Relaxed structures from a DFT study of these cases:
- a 2-atom Ag cluster on bare wurtzite ZnO(10-10)
- a single Ag adatom on bare wurtzite ZnO(10-10)
- a 3-atom Ag cluster on bare wurtzite ZnO(10-10)
- a 4-atom Ag cluster on bare wurtzite ZnO(10-10)
- a 5-atom Ag cluster on bare wurtzite ZnO(10-10)
- a 6-atom Ag cluster on bare wurtzite ZnO(10-10)

They can include metastable forms and reference structures, such as a clean host or a free molecule. Learned potentials proposed many of the starting structures, and made any amorphous part.

A slab (Ag4O64Zn64), relaxed in r2SCAN+rVV10 with the first 64 atoms held:
132
Lattice="12.9027 0 0 0 10.3924 0 0 0 27.8" pbc="T T F"
O 1.607 1.972 2
O 4.833 1.972 2
O 8.059 1.972 2
O 11.284 1.972 2
O 1.607 7.168 2
O 4.833 7.168 2
O 8.059 7.168 2
O 11.284 7.168 2
Zn 1.607 0.163 2.344
Zn 4.833 0.163 2.344
Zn 8.059 0.163 2.344
Zn 11.284 0.163 2.344
Zn 1.607 5.359 2.344
Zn 4.833 5.359 2.344
Zn 8.059 5.359 2.344
Zn 11.284 5.359 2.344
Zn 3.22 2.578 2.815
Zn 6.446 2.578 2.815
Zn 9.671 2.578 2.815
Zn 12.897 2.578 2.815
Zn 3.22 7.774 2.815
Zn 6.446 7.774 2.815
Zn 9.671 7.774 2.815
Zn 12.897 7.774 2.815
O 3.22 4.541 2.964
O 6.446 4.541 2.964
O 9.671 4.541 2.964
O 12.897 4.541 2.964
O 3.22 9.737 2.964
O 6.446 9.737 2.964
O 9.671 9.737 2.964
O 12.897 9.737 2.964
O 3.22 1.941 4.765
O 6.446 1.941 4.765
O 9.671 1.941 4.765
O 12.897 1.941 4.765
O 3.22 7.137 4.765
O 6.446 7.137 4.765
O 9.671 7.137 4.765
O 12.897 7.137 4.765
Zn 3.22 5.179 4.878
Zn 6.446 5.179 4.878
Zn 9.671 5.179 4.878
Zn 12.897 5.179 4.878
Zn 3.22 10.376 4.878
Zn 6.446 10.376 4.878
Zn 9.671 10.376 4.878
Zn 12.897 10.376 4.878
Zn 1.607 2.556 5.675
Zn 4.833 2.556 5.675
Zn 8.059 2.556 5.675
Zn 11.284 2.556 5.675
Zn 1.607 7.752 5.675
Zn 4.833 7.752 5.675
Zn 8.059 7.752 5.675
Zn 11.284 7.752 5.675
O 1.607 4.53 5.758
O 4.833 4.53 5.758
O 8.059 4.53 5.758
O 11.284 4.53 5.758
O 1.607 9.726 5.758
O 4.833 9.726 5.758
O 8.059 9.726 5.758
O 11.284 9.726 5.758
O 11.284 7.123 7.546
O 1.607 1.943 7.565
O 4.833 1.934 7.565
O 8.059 1.943 7.565
O 11.285 1.942 7.565
Zn 1.604 5.165 7.643
Zn 4.833 5.159 7.647
Zn 8.061 5.165 7.643
Zn 11.284 5.161 7.634
O 1.591 7.136 7.571
O 4.833 7.136 7.571
O 8.074 7.136 7.57
Zn 4.833 10.347 7.648
Zn 1.636 10.357 7.623
Zn 8.029 10.358 7.623
Zn 11.285 10.357 7.625
Zn 3.221 2.584 8.45
Zn 9.674 2.591 8.447
Zn 12.895 2.591 8.448
Zn 6.445 2.584 8.45
Zn 3.207 7.774 8.454
Zn 6.459 7.774 8.455
Zn 9.705 7.764 8.488
Zn 12.863 7.763 8.492
O 0.011 9.729 8.484
O 9.656 9.729 8.482
O 3.216 4.543 8.562
O 6.45 4.543 8.562
O 9.678 4.545 8.566
O 12.89 4.547 8.567
O 3.224 9.736 8.569
O 6.442 9.736 8.569
O 9.652 1.924 10.35
O 0.014 1.925 10.351
O 3.213 1.942 10.367
O 6.453 1.942 10.367
O 3.207 7.146 10.374
O 6.459 7.146 10.376
O 9.732 7.163 10.378
O 12.834 7.163 10.383
Zn 0.071 10.336 10.371
Zn 9.596 10.335 10.368
Zn 3.21 5.181 10.514
Zn 6.455 5.181 10.515
Zn 9.688 5.202 10.484
Zn 12.879 5.202 10.487
Zn 3.217 10.363 10.523
Zn 6.45 10.362 10.524
Zn 1.606 2.77 10.991
Zn 4.834 2.754 10.978
Zn 8.061 2.769 10.991
Zn 1.565 7.915 11.014
Zn 8.102 7.914 11.016
Zn 4.833 7.952 10.981
Zn 11.284 2.593 11.091
O 11.285 9.764 11.092
O 11.283 4.448 11.345
O 1.582 4.582 11.331
O 4.832 4.567 11.316
O 8.084 4.581 11.33
O 1.601 9.742 11.329
O 8.067 9.742 11.33
O 4.833 9.763 11.335
Zn 11.281 7.862 11.493
Ag 11.261 0.346 13.018
Ag 11.262 5.885 13.069
Ag 11.239 8.277 14.137
Ag 11.218 0.254 15.582

A slab (Ag4O64Zn64), relaxed in r2SCAN+rVV10 with the first 64 atoms held:
132
Lattice="12.9027 0 0 0 10.3924 0 0 0 27.8" pbc="T T F"
O 1.607 1.972 2
O 4.833 1.972 2
O 8.059 1.972 2
O 11.284 1.972 2
O 1.607 7.168 2
O 4.833 7.168 2
O 8.059 7.168 2
O 11.284 7.168 2
Zn 1.607 0.163 2.344
Zn 4.833 0.163 2.344
Zn 8.059 0.163 2.344
Zn 11.284 0.163 2.344
Zn 1.607 5.359 2.344
Zn 4.833 5.359 2.344
Zn 8.059 5.359 2.344
Zn 11.284 5.359 2.344
Zn 3.22 2.578 2.815
Zn 6.446 2.578 2.815
Zn 9.671 2.578 2.815
Zn 12.897 2.578 2.815
Zn 3.22 7.774 2.815
Zn 6.446 7.774 2.815
Zn 9.671 7.774 2.815
Zn 12.897 7.774 2.815
O 3.22 4.541 2.964
O 6.446 4.541 2.964
O 9.671 4.541 2.964
O 12.897 4.541 2.964
O 3.22 9.737 2.964
O 6.446 9.737 2.964
O 9.671 9.737 2.964
O 12.897 9.737 2.964
O 3.22 1.941 4.765
O 6.446 1.941 4.765
O 9.671 1.941 4.765
O 12.897 1.941 4.765
O 3.22 7.137 4.765
O 6.446 7.137 4.765
O 9.671 7.137 4.765
O 12.897 7.137 4.765
Zn 3.22 5.179 4.878
Zn 6.446 5.179 4.878
Zn 9.671 5.179 4.878
Zn 12.897 5.179 4.878
Zn 3.22 10.376 4.878
Zn 6.446 10.376 4.878
Zn 9.671 10.376 4.878
Zn 12.897 10.376 4.878
Zn 1.607 2.556 5.675
Zn 4.833 2.556 5.675
Zn 8.059 2.556 5.675
Zn 11.284 2.556 5.675
Zn 1.607 7.752 5.675
Zn 4.833 7.752 5.675
Zn 8.059 7.752 5.675
Zn 11.284 7.752 5.675
O 1.607 4.53 5.758
O 4.833 4.53 5.758
O 8.059 4.53 5.758
O 11.284 4.53 5.758
O 1.607 9.726 5.758
O 4.833 9.726 5.758
O 8.059 9.726 5.758
O 11.284 9.726 5.758
O 11.271 1.937 7.542
O 1.624 1.932 7.555
O 4.85 1.945 7.59
O 8.057 1.93 7.553
Zn 1.63 5.154 7.635
Zn 8.031 5.151 7.636
Zn 11.288 5.157 7.63
O 1.62 7.131 7.559
O 4.824 7.12 7.56
O 8.045 7.134 7.561
O 11.286 7.134 7.559
Zn 1.616 10.355 7.641
Zn 4.837 10.364 7.649
Zn 8.055 10.36 7.636
Zn 11.278 10.368 7.631
Zn 4.82 5.136 7.653
Zn 12.889 2.595 8.407
Zn 0.003 7.763 8.429
Zn 6.431 7.77 8.444
Zn 9.666 7.764 8.426
Zn 3.221 2.569 8.484
Zn 6.486 2.57 8.518
Zn 9.66 2.596 8.467
O 0.006 4.556 8.532
O 9.665 4.557 8.506
Zn 3.225 7.772 8.457
O 12.889 9.72 8.54
O 3.21 4.533 8.59
O 6.434 4.533 8.558
O 3.223 9.734 8.577
O 6.453 9.733 8.579
O 9.672 9.724 8.562
O 12.886 1.937 10.259
O 9.689 1.968 10.315
O 9.674 7.122 10.338
Zn 9.659 0.024 10.44
O 3.203 1.954 10.409
O 6.514 1.96 10.427
Zn 9.647 5.118 10.434
O 0.013 7.135 10.351
O 3.208 7.111 10.373
O 6.419 7.103 10.352
Zn 0.008 10.386 10.435
Zn 6.452 0.003 10.506
Zn 0.005 5.148 10.457
Zn 6.439 5.11 10.511
Zn 3.22 10.382 10.532
Zn 3.187 5.13 10.55
Zn 4.863 2.722 11.01
Zn 4.823 7.94 10.978
Zn 8.042 7.856 10.965
Zn 11.286 7.887 10.965
Zn 1.617 7.961 10.982
Zn 1.548 2.68 11.102
Zn 11.297 2.692 11.162
O 4.815 4.543 11.342
O 8.067 4.561 11.313
O 11.276 4.598 11.275
O 8.075 9.682 11.35
O 11.279 9.722 11.344
O 1.583 9.771 11.337
O 4.846 9.752 11.332
Zn 8.124 2.671 11.43
O 1.563 4.531 11.404
Ag 11.482 0.811 13.029
Ag 8.438 0.745 13.087
Ag 12.751 3.165 13.321
Ag 9.882 2.931 13.479

A slab (Ag4O64Zn64), relaxed in r2SCAN+rVV10 with the first 64 atoms held:
132
Lattice="12.9027 0 0 0 10.3924 0 0 0 27.8" pbc="T T F"
O 1.607 1.972 2
O 4.833 1.972 2
O 8.059 1.972 2
O 11.284 1.972 2
O 1.607 7.168 2
O 4.833 7.168 2
O 8.059 7.168 2
O 11.284 7.168 2
Zn 1.607 0.163 2.344
Zn 4.833 0.163 2.344
Zn 8.059 0.163 2.344
Zn 11.284 0.163 2.344
Zn 1.607 5.359 2.344
Zn 4.833 5.359 2.344
Zn 8.059 5.359 2.344
Zn 11.284 5.359 2.344
Zn 3.22 2.578 2.815
Zn 6.446 2.578 2.815
Zn 9.671 2.578 2.815
Zn 12.897 2.578 2.815
Zn 3.22 7.774 2.815
Zn 6.446 7.774 2.815
Zn 9.671 7.774 2.815
Zn 12.897 7.774 2.815
O 3.22 4.541 2.964
O 6.446 4.541 2.964
O 9.671 4.541 2.964
O 12.897 4.541 2.964
O 3.22 9.737 2.964
O 6.446 9.737 2.964
O 9.671 9.737 2.964
O 12.897 9.737 2.964
O 3.22 1.941 4.765
O 6.446 1.941 4.765
O 9.671 1.941 4.765
O 12.897 1.941 4.765
O 3.22 7.137 4.765
O 6.446 7.137 4.765
O 9.671 7.137 4.765
O 12.897 7.137 4.765
Zn 3.22 5.179 4.878
Zn 6.446 5.179 4.878
Zn 9.671 5.179 4.878
Zn 12.897 5.179 4.878
Zn 3.22 10.376 4.878
Zn 6.446 10.376 4.878
Zn 9.671 10.376 4.878
Zn 12.897 10.376 4.878
Zn 1.607 2.556 5.675
Zn 4.833 2.556 5.675
Zn 8.059 2.556 5.675
Zn 11.284 2.556 5.675
Zn 1.607 7.752 5.675
Zn 4.833 7.752 5.675
Zn 8.059 7.752 5.675
Zn 11.284 7.752 5.675
O 1.607 4.53 5.758
O 4.833 4.53 5.758
O 8.059 4.53 5.758
O 11.284 4.53 5.758
O 1.607 9.726 5.758
O 4.833 9.726 5.758
O 8.059 9.726 5.758
O 11.284 9.726 5.758
O 11.267 1.938 7.541
O 1.627 1.933 7.554
O 4.852 1.945 7.589
O 8.056 1.927 7.551
Zn 8.033 5.15 7.638
Zn 1.634 5.156 7.631
Zn 11.283 5.158 7.628
O 1.621 7.131 7.559
O 4.823 7.119 7.56
O 8.046 7.132 7.561
O 11.284 7.134 7.557
Zn 1.62 10.356 7.638
Zn 4.838 10.364 7.649
Zn 8.059 10.357 7.64
Zn 11.271 10.369 7.63
Zn 4.818 5.134 7.654
Zn 12.889 2.6 8.392
Zn 0.001 7.759 8.424
Zn 6.431 7.77 8.442
Zn 9.665 7.764 8.43
Zn 3.225 2.57 8.483
Zn 6.489 2.566 8.524
Zn 9.654 2.594 8.471
O 0.007 4.559 8.523
O 9.666 4.556 8.51
Zn 3.226 7.771 8.458
O 12.89 9.717 8.527
O 3.207 4.534 8.596
O 6.431 4.53 8.553
O 3.223 9.733 8.578
O 6.454 9.732 8.577
O 9.674 9.723 8.571
O 12.885 1.938 10.239
O 9.679 1.965 10.316
O 0.013 7.138 10.349
O 6.417 7.096 10.346
O 9.683 7.119 10.342
O 3.21 1.952 10.407
O 6.521 1.959 10.432
Zn 9.652 5.114 10.444
Zn 0.006 5.152 10.44
O 3.201 7.107 10.376
Zn 0.008 10.386 10.407
Zn 6.457 0.002 10.506
Zn 9.661 0.024 10.458
Zn 6.434 5.104 10.506
Zn 3.225 10.38 10.53
Zn 3.176 5.126 10.558
Zn 4.871 2.721 11.012
Zn 8.042 7.842 10.961
Zn 4.822 7.934 10.972
Zn 11.289 7.904 10.965
Zn 1.615 7.973 10.974
Zn 1.551 2.664 11.09
Zn 11.288 2.683 11.144
O 4.808 4.542 11.342
O 8.062 4.564 11.301
O 11.288 4.59 11.272
O 4.848 9.745 11.327
O 8.075 9.666 11.346
O 1.578 9.782 11.334
O 1.549 4.518 11.415
O 11.291 9.736 11.353
Zn 8.131 2.676 11.468
Ag 11.75 0.838 13.005
Ag 8.394 0.73 13.088
Ag 12.784 3.298 13.245
Ag 9.956 2.806 13.502

A slab (Ag4O64Zn64), relaxed in r2SCAN+rVV10 with the first 64 atoms held:
132
Lattice="12.9027 0 0 0 10.3924 0 0 0 27.8" pbc="T T F"
O 1.607 1.972 2
O 4.833 1.972 2
O 8.059 1.972 2
O 11.284 1.972 2
O 1.607 7.168 2
O 4.833 7.168 2
O 8.059 7.168 2
O 11.284 7.168 2
Zn 1.607 0.163 2.344
Zn 4.833 0.163 2.344
Zn 8.059 0.163 2.344
Zn 11.284 0.163 2.344
Zn 1.607 5.359 2.344
Zn 4.833 5.359 2.344
Zn 8.059 5.359 2.344
Zn 11.284 5.359 2.344
Zn 3.22 2.578 2.815
Zn 6.446 2.578 2.815
Zn 9.671 2.578 2.815
Zn 12.897 2.578 2.815
Zn 3.22 7.774 2.815
Zn 6.446 7.774 2.815
Zn 9.671 7.774 2.815
Zn 12.897 7.774 2.815
O 3.22 4.541 2.964
O 6.446 4.541 2.964
O 9.671 4.541 2.964
O 12.897 4.541 2.964
O 3.22 9.737 2.964
O 6.446 9.737 2.964
O 9.671 9.737 2.964
O 12.897 9.737 2.964
O 3.22 1.941 4.765
O 6.446 1.941 4.765
O 9.671 1.941 4.765
O 12.897 1.941 4.765
O 3.22 7.137 4.765
O 6.446 7.137 4.765
O 9.671 7.137 4.765
O 12.897 7.137 4.765
Zn 3.22 5.179 4.878
Zn 6.446 5.179 4.878
Zn 9.671 5.179 4.878
Zn 12.897 5.179 4.878
Zn 3.22 10.376 4.878
Zn 6.446 10.376 4.878
Zn 9.671 10.376 4.878
Zn 12.897 10.376 4.878
Zn 1.607 2.556 5.675
Zn 4.833 2.556 5.675
Zn 8.059 2.556 5.675
Zn 11.284 2.556 5.675
Zn 1.607 7.752 5.675
Zn 4.833 7.752 5.675
Zn 8.059 7.752 5.675
Zn 11.284 7.752 5.675
O 1.607 4.53 5.758
O 4.833 4.53 5.758
O 8.059 4.53 5.758
O 11.284 4.53 5.758
O 1.607 9.726 5.758
O 4.833 9.726 5.758
O 8.059 9.726 5.758
O 11.284 9.726 5.758
O 11.274 7.119 7.541
O 1.616 1.941 7.56
O 4.829 1.934 7.565
O 8.052 1.928 7.557
O 11.284 1.936 7.562
Zn 1.601 5.166 7.64
Zn 4.838 5.16 7.644
Zn 8.066 5.165 7.643
Zn 11.275 5.157 7.635
O 1.597 7.136 7.566
O 4.837 7.136 7.57
O 8.081 7.136 7.571
Zn 4.84 10.349 7.639
Zn 8.051 10.342 7.642
Zn 1.626 10.36 7.62
Zn 11.267 10.351 7.628
Zn 3.222 2.596 8.445
Zn 6.446 2.58 8.444
Zn 9.664 2.568 8.442
Zn 12.9 2.586 8.429
Zn 3.213 7.77 8.447
Zn 6.465 7.771 8.454
Zn 9.707 7.771 8.505
Zn 12.859 7.762 8.466
O 0.006 9.728 8.481
O 9.665 9.733 8.534
O 6.451 4.54 8.557
O 9.675 4.528 8.565
O 12.888 4.54 8.557
O 3.216 4.552 8.559
O 3.221 9.735 8.555
O 6.439 9.732 8.563
O 0.03 1.907 10.331
O 9.645 1.895 10.342
O 12.838 7.161 10.344
O 3.211 1.948 10.366
O 6.441 1.934 10.36
O 6.46 7.137 10.373
O 9.735 7.149 10.385
O 3.214 7.158 10.378
Zn 12.862 10.323 10.364
Zn 3.212 5.185 10.507
Zn 6.459 5.172 10.508
Zn 9.681 5.195 10.486
Zn 12.869 5.205 10.474
Zn 9.666 10.301 10.487
Zn 3.257 10.379 10.463
Zn 6.453 10.357 10.514
Zn 11.285 2.61 10.972
Zn 1.599 2.78 10.981
Zn 4.835 2.764 10.972
Zn 8.062 2.752 10.971
Zn 1.555 7.877 10.995
Zn 8.107 7.911 11.008
Zn 4.849 7.951 10.986
O 11.282 4.437 11.327
O 1.579 4.591 11.316
O 4.83 4.575 11.312
O 8.079 4.561 11.323
O 1.61 9.745 11.266
O 8.052 9.732 11.328
O 4.826 9.764 11.337
O 11.305 9.761 11.259
Zn 11.288 7.871 11.498
Ag 11.346 5.888 13.064
Ag 0.839 10.06 13.276
Ag 11.867 8.26 14.047
Ag 12.699 10.305 15.616

A slab (Ag4O64Zn64), relaxed in r2SCAN+rVV10 with the first 64 atoms held:
132
Lattice="12.9027 0 0 0 10.3924 0 0 0 27.8" pbc="T T F"
O 1.607 1.972 2
O 4.833 1.972 2
O 8.059 1.972 2
O 11.284 1.972 2
O 1.607 7.168 2
O 4.833 7.168 2
O 8.059 7.168 2
O 11.284 7.168 2
Zn 1.607 0.163 2.344
Zn 4.833 0.163 2.344
Zn 8.059 0.163 2.344
Zn 11.284 0.163 2.344
Zn 1.607 5.359 2.344
Zn 4.833 5.359 2.344
Zn 8.059 5.359 2.344
Zn 11.284 5.359 2.344
Zn 3.22 2.578 2.815
Zn 6.446 2.578 2.815
Zn 9.671 2.578 2.815
Zn 12.897 2.578 2.815
Zn 3.22 7.774 2.815
Zn 6.446 7.774 2.815
Zn 9.671 7.774 2.815
Zn 12.897 7.774 2.815
O 3.22 4.541 2.964
O 6.446 4.541 2.964
O 9.671 4.541 2.964
O 12.897 4.541 2.964
O 3.22 9.737 2.964
O 6.446 9.737 2.964
O 9.671 9.737 2.964
O 12.897 9.737 2.964
O 3.22 1.941 4.765
O 6.446 1.941 4.765
O 9.671 1.941 4.765
O 12.897 1.941 4.765
O 3.22 7.137 4.765
O 6.446 7.137 4.765
O 9.671 7.137 4.765
O 12.897 7.137 4.765
Zn 3.22 5.179 4.878
Zn 6.446 5.179 4.878
Zn 9.671 5.179 4.878
Zn 12.897 5.179 4.878
Zn 3.22 10.376 4.878
Zn 6.446 10.376 4.878
Zn 9.671 10.376 4.878
Zn 12.897 10.376 4.878
Zn 1.607 2.556 5.675
Zn 4.833 2.556 5.675
Zn 8.059 2.556 5.675
Zn 11.284 2.556 5.675
Zn 1.607 7.752 5.675
Zn 4.833 7.752 5.675
Zn 8.059 7.752 5.675
Zn 11.284 7.752 5.675
O 1.607 4.53 5.758
O 4.833 4.53 5.758
O 8.059 4.53 5.758
O 11.284 4.53 5.758
O 1.607 9.726 5.758
O 4.833 9.726 5.758
O 8.059 9.726 5.758
O 11.284 9.726 5.758
O 8.039 1.932 7.539
O 11.305 1.928 7.541
O 1.587 1.943 7.587
O 4.859 1.944 7.589
Zn 1.602 5.145 7.649
Zn 4.811 5.159 7.63
Zn 8.023 5.164 7.617
Zn 11.327 5.16 7.62
O 1.604 7.129 7.569
O 4.847 7.141 7.575
O 8.033 7.135 7.559
O 11.303 7.131 7.558
Zn 8.043 10.364 7.622
Zn 11.308 10.358 7.625
Zn 1.598 10.359 7.653
Zn 4.846 10.361 7.653
Zn 9.672 2.612 8.378
Zn 9.667 7.728 8.424
Zn 3.22 7.781 8.442
Zn 3.223 2.574 8.452
Zn 6.487 2.557 8.534
Zn 12.862 2.566 8.524
O 6.425 4.526 8.519
O 9.671 4.569 8.454
Zn 6.453 7.802 8.476
Zn 12.898 7.774 8.47
O 9.672 9.685 8.468
O 3.216 4.538 8.561
O 12.901 4.531 8.571
O 3.223 9.741 8.557
O 12.89 9.736 8.591
O 6.462 9.76 8.604
O 9.658 1.929 10.18
O 9.673 7.11 10.336
Zn 9.673 10.368 10.299
O 12.83 1.944 10.442
O 3.226 1.95 10.382
Zn 9.717 5.115 10.351
Zn 6.378 5.167 10.405
O 3.229 7.134 10.362
O 12.872 7.117 10.388
O 6.476 7.15 10.399
O 6.543 1.97 10.468
Zn 12.864 5.125 10.526
Zn 3.206 5.158 10.512
Zn 3.223 10.373 10.509
Zn 12.865 10.373 10.545
Zn 6.505 0 10.56
Zn 1.579 2.735 10.989
Zn 4.872 2.732 10.995
Zn 1.599 7.935 10.965
Zn 11.261 7.931 11.026
Zn 4.838 7.965 10.972
Zn 8.101 7.905 11.115
O 8.03 4.537 11.151
Zn 8.209 2.625 11.348
Zn 11.164 2.58 11.294
O 11.245 4.486 11.287
O 1.595 4.554 11.329
O 4.829 4.557 11.324
O 1.599 9.748 11.311
O 4.859 9.777 11.316
O 8.15 9.755 11.39
O 11.208 9.762 11.357
Ag 9.58 0.881 12.841
Ag 8.422 5.697 12.958
Ag 9.902 3.45 13.5
Ag 10.138 5.89 14.854

A slab (Ag4O64Zn64), relaxed in PBEsol with the first 64 atoms held:
132
Lattice="12.9027 0 0 0 10.3924 0 0 0 27.8" pbc="T T F"
O 1.607 1.972 2
O 4.833 1.972 2
O 8.059 1.972 2
O 11.284 1.972 2
O 1.607 7.168 2
O 4.833 7.168 2
O 8.059 7.168 2
O 11.284 7.168 2
Zn 1.607 0.163 2.344
Zn 4.833 0.163 2.344
Zn 8.059 0.163 2.344
Zn 11.284 0.163 2.344
Zn 1.607 5.359 2.344
Zn 4.833 5.359 2.344
Zn 8.059 5.359 2.344
Zn 11.284 5.359 2.344
Zn 3.22 2.578 2.815
Zn 6.446 2.578 2.815
Zn 9.671 2.578 2.815
Zn 12.897 2.578 2.815
Zn 3.22 7.774 2.815
Zn 6.446 7.774 2.815
Zn 9.671 7.774 2.815
Zn 12.897 7.774 2.815
O 3.22 4.541 2.964
O 6.446 4.541 2.964
O 9.671 4.541 2.964
O 12.897 4.541 2.964
O 3.22 9.737 2.964
O 6.446 9.737 2.964
O 9.671 9.737 2.964
O 12.897 9.737 2.964
O 3.22 1.941 4.765
O 6.446 1.941 4.765
O 9.671 1.941 4.765
O 12.897 1.941 4.765
O 3.22 7.137 4.765
O 6.446 7.137 4.765
O 9.671 7.137 4.765
O 12.897 7.137 4.765
Zn 3.22 5.179 4.878
Zn 6.446 5.179 4.878
Zn 9.671 5.179 4.878
Zn 12.897 5.179 4.878
Zn 3.22 10.376 4.878
Zn 6.446 10.376 4.878
Zn 9.671 10.376 4.878
Zn 12.897 10.376 4.878
Zn 1.607 2.556 5.675
Zn 4.833 2.556 5.675
Zn 8.059 2.556 5.675
Zn 11.284 2.556 5.675
Zn 1.607 7.752 5.675
Zn 4.833 7.752 5.675
Zn 8.059 7.752 5.675
Zn 11.284 7.752 5.675
O 1.607 4.53 5.758
O 4.833 4.53 5.758
O 8.059 4.53 5.758
O 11.284 4.53 5.758
O 1.607 9.726 5.758
O 4.833 9.726 5.758
O 8.059 9.726 5.758
O 11.284 9.726 5.758
O 11.268 1.937 7.542
O 1.629 1.931 7.556
O 4.853 1.944 7.593
O 8.054 1.929 7.556
Zn 1.633 5.154 7.636
Zn 8.032 5.15 7.641
Zn 11.282 5.157 7.633
O 1.62 7.13 7.562
O 4.825 7.117 7.564
O 8.047 7.133 7.565
O 11.282 7.134 7.561
Zn 1.621 10.354 7.642
Zn 8.058 10.358 7.643
Zn 11.272 10.367 7.634
Zn 4.818 5.132 7.659
Zn 4.84 10.363 7.653
Zn 12.891 2.598 8.396
Zn 0.001 7.758 8.433
Zn 9.664 7.765 8.44
Zn 3.225 2.569 8.491
Zn 6.487 2.565 8.534
Zn 9.657 2.595 8.472
O 0.005 4.559 8.533
O 9.665 4.558 8.521
Zn 3.226 7.769 8.464
Zn 6.432 7.771 8.452
O 12.89 9.717 8.537
O 3.207 4.534 8.607
O 6.433 4.531 8.565
O 3.225 9.733 8.585
O 6.455 9.735 8.59
O 9.674 9.726 8.582
O 12.888 1.934 10.243
O 9.682 1.966 10.315
O 3.206 1.948 10.42
O 6.525 1.961 10.45
O 0.012 7.129 10.362
O 3.203 7.098 10.388
O 6.418 7.092 10.363
O 9.68 7.119 10.36
Zn 0.016 10.383 10.423
Zn 6.451 0.005 10.523
Zn 9.661 0.026 10.472
Zn 0.005 5.144 10.457
Zn 6.432 5.101 10.522
Zn 9.645 5.113 10.459
Zn 3.226 10.376 10.541
Zn 3.176 5.12 10.575
Zn 4.869 2.733 11
Zn 4.82 7.947 10.963
Zn 8.04 7.862 10.962
Zn 11.291 7.912 10.964
Zn 1.617 7.98 10.965
Zn 1.548 2.672 11.1
Zn 11.292 2.686 11.149
O 8.059 4.567 11.325
O 11.281 4.595 11.285
O 4.846 9.75 11.35
O 1.548 4.524 11.442
O 4.808 4.547 11.368
O 8.071 9.682 11.379
O 11.294 9.739 11.372
O 1.583 9.781 11.354
Zn 8.143 2.679 11.472
Ag 11.732 0.833 13
Ag 8.445 0.734 13.087
Ag 12.792 3.261 13.252
Ag 9.983 2.803 13.508

A slab (Ag4O64Zn64), relaxed in rev-vdW-DF2 with the first 64 atoms held:
132
Lattice="12.9027 0 0 0 10.3924 0 0 0 27.8" pbc="T T F"
O 1.607 1.972 2
O 4.833 1.972 2
O 8.059 1.972 2
O 11.284 1.972 2
O 1.607 7.168 2
O 4.833 7.168 2
O 8.059 7.168 2
O 11.284 7.168 2
Zn 1.607 0.163 2.344
Zn 4.833 0.163 2.344
Zn 8.059 0.163 2.344
Zn 11.284 0.163 2.344
Zn 1.607 5.359 2.344
Zn 4.833 5.359 2.344
Zn 8.059 5.359 2.344
Zn 11.284 5.359 2.344
Zn 3.22 2.578 2.815
Zn 6.446 2.578 2.815
Zn 9.671 2.578 2.815
Zn 12.897 2.578 2.815
Zn 3.22 7.774 2.815
Zn 6.446 7.774 2.815
Zn 9.671 7.774 2.815
Zn 12.897 7.774 2.815
O 3.22 4.541 2.964
O 6.446 4.541 2.964
O 9.671 4.541 2.964
O 12.897 4.541 2.964
O 3.22 9.737 2.964
O 6.446 9.737 2.964
O 9.671 9.737 2.964
O 12.897 9.737 2.964
O 3.22 1.941 4.765
O 6.446 1.941 4.765
O 9.671 1.941 4.765
O 12.897 1.941 4.765
O 3.22 7.137 4.765
O 6.446 7.137 4.765
O 9.671 7.137 4.765
O 12.897 7.137 4.765
Zn 3.22 5.179 4.878
Zn 6.446 5.179 4.878
Zn 9.671 5.179 4.878
Zn 12.897 5.179 4.878
Zn 3.22 10.376 4.878
Zn 6.446 10.376 4.878
Zn 9.671 10.376 4.878
Zn 12.897 10.376 4.878
Zn 1.607 2.556 5.675
Zn 4.833 2.556 5.675
Zn 8.059 2.556 5.675
Zn 11.284 2.556 5.675
Zn 1.607 7.752 5.675
Zn 4.833 7.752 5.675
Zn 8.059 7.752 5.675
Zn 11.284 7.752 5.675
O 1.607 4.53 5.758
O 4.833 4.53 5.758
O 8.059 4.53 5.758
O 11.284 4.53 5.758
O 1.607 9.726 5.758
O 4.833 9.726 5.758
O 8.059 9.726 5.758
O 11.284 9.726 5.758
O 1.626 1.934 7.58
O 4.853 1.946 7.616
O 8.059 1.932 7.582
O 11.267 1.94 7.568
O 1.621 7.131 7.583
O 4.824 7.12 7.586
O 8.047 7.133 7.585
O 11.282 7.134 7.58
Zn 1.633 5.144 7.661
Zn 4.82 5.124 7.683
Zn 8.034 5.139 7.665
Zn 11.28 5.146 7.655
Zn 1.622 10.345 7.666
Zn 8.057 10.349 7.667
Zn 4.837 10.354 7.678
Zn 11.272 10.358 7.657
Zn 3.225 2.558 8.546
Zn 9.659 2.574 8.547
Zn 12.889 2.581 8.466
Zn 0 7.744 8.489
Zn 3.225 7.758 8.524
Zn 6.433 7.758 8.508
Zn 9.665 7.752 8.496
Zn 6.487 2.551 8.59
O 6.434 4.531 8.622
O 0.005 4.557 8.588
O 9.665 4.553 8.58
O 3.224 9.735 8.647
O 6.454 9.735 8.643
O 9.673 9.727 8.635
O 12.89 9.718 8.59
O 3.209 4.536 8.663
O 12.884 1.936 10.337
O 9.682 1.966 10.42
O 0.011 7.129 10.433
O 6.417 7.093 10.433
O 9.681 7.115 10.427
Zn 9.659 0.013 10.543
O 3.21 1.945 10.492
O 6.528 1.957 10.525
Zn 0.003 5.131 10.527
Zn 9.65 5.097 10.533
O 3.202 7.102 10.463
Zn 0.009 10.371 10.49
Zn 6.434 5.091 10.596
Zn 3.223 10.364 10.622
Zn 6.45 10.382 10.592
Zn 3.181 5.113 10.651
Zn 4.871 2.712 11.146
Zn 8.042 7.83 11.105
Zn 4.822 7.924 11.112
Zn 11.288 7.884 11.107
Zn 1.613 7.958 11.115
Zn 1.554 2.653 11.229
Zn 11.296 2.673 11.292
O 8.062 4.574 11.441
O 11.284 4.595 11.403
O 1.548 4.525 11.541
O 4.811 4.545 11.485
O 4.847 9.748 11.468
O 8.073 9.673 11.481
O 11.29 9.735 11.48
O 1.572 9.781 11.47
Zn 8.134 2.674 11.596
Ag 11.757 0.804 13.168
Ag 8.395 0.715 13.252
Ag 12.829 3.268 13.43
Ag 9.963 2.812 13.677
